Relaxed surfaces of RhCo2 (P-3m1)

Miller indices refer to the conventional cell with roughly a = 2.6 Å, c = 6.2 Å. A slab's termination, or an adsorbate's site, needn't be the most stable one. Unless it was free, the lattice is the bulk crystal's, which may come from another functional.

A (01-11) slab (10 Co and 5 Rh atoms, net moment 23.1 μB), relaxed in r2SCAN+rVV10:
15
Lattice="2.5868 0 0 -1.2934 6.5837 0 0 0 22.8062" pbc="T T F"
Rh 0 0.034 7.123
Co 1.293 2.34 7.324
Co 0 4.421 7.367
Rh 1.293 0.781 9.256
Co -0.001 3.048 9.307
Co 1.293 5.141 9.297
Rh 0 1.525 11.403
Co 1.293 3.777 11.381
Co 0 5.855 11.425
Co 0.001 0.001 13.499
Co 0 4.492 13.509
Rh 1.293 2.268 13.55
Co 1.294 5.211 15.439
Co 1.294 0.709 15.483
Rh 0 3.016 15.683

A (0001) slab (6 Co and 3 Rh atoms, net moment 13.6 μB), relaxed in r2SCAN+rVV10 with the first 3 atoms held:
9
Lattice="2.5868 0 0 -1.2934 2.2402 0 0 0 30.7901" pbc="T T F"
Rh 0 0 13.361
Co 0 1.493 15.483
Co 1.293 0.747 17.429
Rh 0 0 7.203
Co 0 1.493 9.256
Co 1.293 0.747 11.247
Rh 0 0 19.549
Co 0 1.493 21.692
Co 1.293 0.747 23.549

A (01-12) slab (24 Co and 12 Rh atoms, net moment 56 μB), relaxed in r2SCAN+rVV10:
36
Lattice="2.5868 0 0 0 15.2841 0 0 0 25.2289" pbc="T T F"
Rh 0 15.172 7.164
Co 1.293 13.234 7.993
Co 1.293 5.725 8.106
Co 0 3.663 8.495
Co 0 11.206 8.455
Rh 1.293 1.423 8.848
Rh 1.293 8.942 8.871
Co 0 14.536 9.617
Co 0 6.902 9.703
Co 1.293 4.851 10.233
Co 1.293 12.477 10.195
Rh 0 10.258 10.726
Rh 0 2.645 10.777
Co 1.293 0.507 11.408
Co 1.293 8.156 11.403
Co 0 6.145 12.022
Co 0 13.772 11.995
Rh 1.293 3.952 12.642
Rh 1.293 11.57 12.587
Co 0 1.751 13.234
Co 0 9.377 13.207
Co 1.293 7.366 13.826
Co 1.293 15.015 13.821
Rh 0 5.265 14.503
Rh 0 12.877 14.452
Co 1.293 3.045 15.034
Co 1.293 10.672 14.996
Co 0 8.62 15.526
Co 0 0.986 15.612
Rh 1.293 6.581 16.358
Rh 1.293 14.1 16.381
Co 0 11.86 16.734
Co 0 4.317 16.774
Co 1.293 9.798 17.123
Co 1.293 2.288 17.236
Rh 0 0.351 18.064

A (10-10) slab (20 Co and 10 Rh atoms, net moment 46.7 μB), relaxed in r2SCAN+rVV10:
30
Lattice="2.5868 0 0 0 12.3817 0 0 0 25.5411" pbc="T T F"
Rh 0 0.185 7.221
Co 1.293 2.167 8.158
Co 1.293 8.496 8.197
Co 0 10.385 8.741
Co 0 4.12 8.876
Rh 1.293 6.245 9.218
Rh 1.293 0.045 9.461
Co 0 2.153 10.24
Co 0 8.34 10.213
Co 1.293 4.081 10.953
Co 1.293 10.279 10.964
Rh 0 6.211 11.526
Rh 0 0.016 11.742
Co 1.293 2.127 12.417
Co 1.293 8.313 12.381
Co 0 4.064 13.124
Co 0 10.259 13.16
Rh 1.293 6.174 13.8
Rh 1.293 12.361 14.016
Co 0 2.11 14.588
Co 0 8.293 14.578
Co 1.293 4.037 15.301
Co 1.293 10.232 15.328
Rh 0 6.146 16.08
Rh 0 12.327 16.323
Co 1.293 2.071 16.665
Co 1.293 8.187 16.8
Co 0 10.076 17.345
Co 0 4.024 17.384
Rh 1.293 6.006 18.32
